Relaxed surfaces of NB3O3 (R32)

Miller indices refer to the conventional cell with roughly a = 8.2 Å, c = 3.6 Å. A slab's termination, or an adsorbate's site, needn't be the most stable one. Unless it was free, the lattice is the bulk crystal's, which may come from another functional.

A (01-12) slab (21 B, 7 N and 21 O atoms), relaxed in r2SCAN:
49
Lattice="4.865 0 0 0 8.1883 0 0 0 24.8316" pbc="T T F"
O 1.616 2.536 7.091
B 1.658 3.944 7.127
N 3.123 4.11 7.146
O 0.642 4.805 7.228
B 2.984 2.684 7.359
B 4.172 4.977 7.581
O 3.838 1.817 7.91
O 3.919 6.048 8.381
B 3.686 0.679 8.662
O 2.462 0.215 9.036
N 0.029 8.171 9.038
B 4.862 6.741 9.119
B 1.233 0.735 9.333
O 0.868 6.075 9.938
O 1.129 1.945 9.974
B 0.808 4.814 10.467
N 2.027 4.081 10.729
O 4.461 4.233 10.743
B 2.014 2.632 10.762
B 3.247 4.804 11.029
O 2.896 1.961 11.567
O 3.177 6.042 11.611
B 2.833 0.708 12.127
O 1.619 0.14 12.416
B 4.052 6.726 12.416
N 4.052 8.173 12.416
B 0.406 0.708 12.705
O 0.061 6.042 13.221
O 0.343 1.961 13.264
B 4.857 4.804 13.803
B 1.224 2.632 14.07
N 1.211 4.081 14.103
O 3.643 4.233 14.089
B 2.431 4.814 14.365
O 2.11 1.945 14.858
O 2.371 6.075 14.894
B 2.006 0.735 15.498
B 3.241 6.741 15.712
O 0.777 0.215 15.795
N 3.209 8.171 15.793
B 4.417 0.679 16.17
O 4.184 6.048 16.45
O 4.265 1.817 16.921
B 3.931 4.977 17.25
B 0.254 2.684 17.473
O 2.597 4.805 17.604
O 1.623 2.536 17.741
B 1.581 3.944 17.705
N 0.115 4.11 17.686
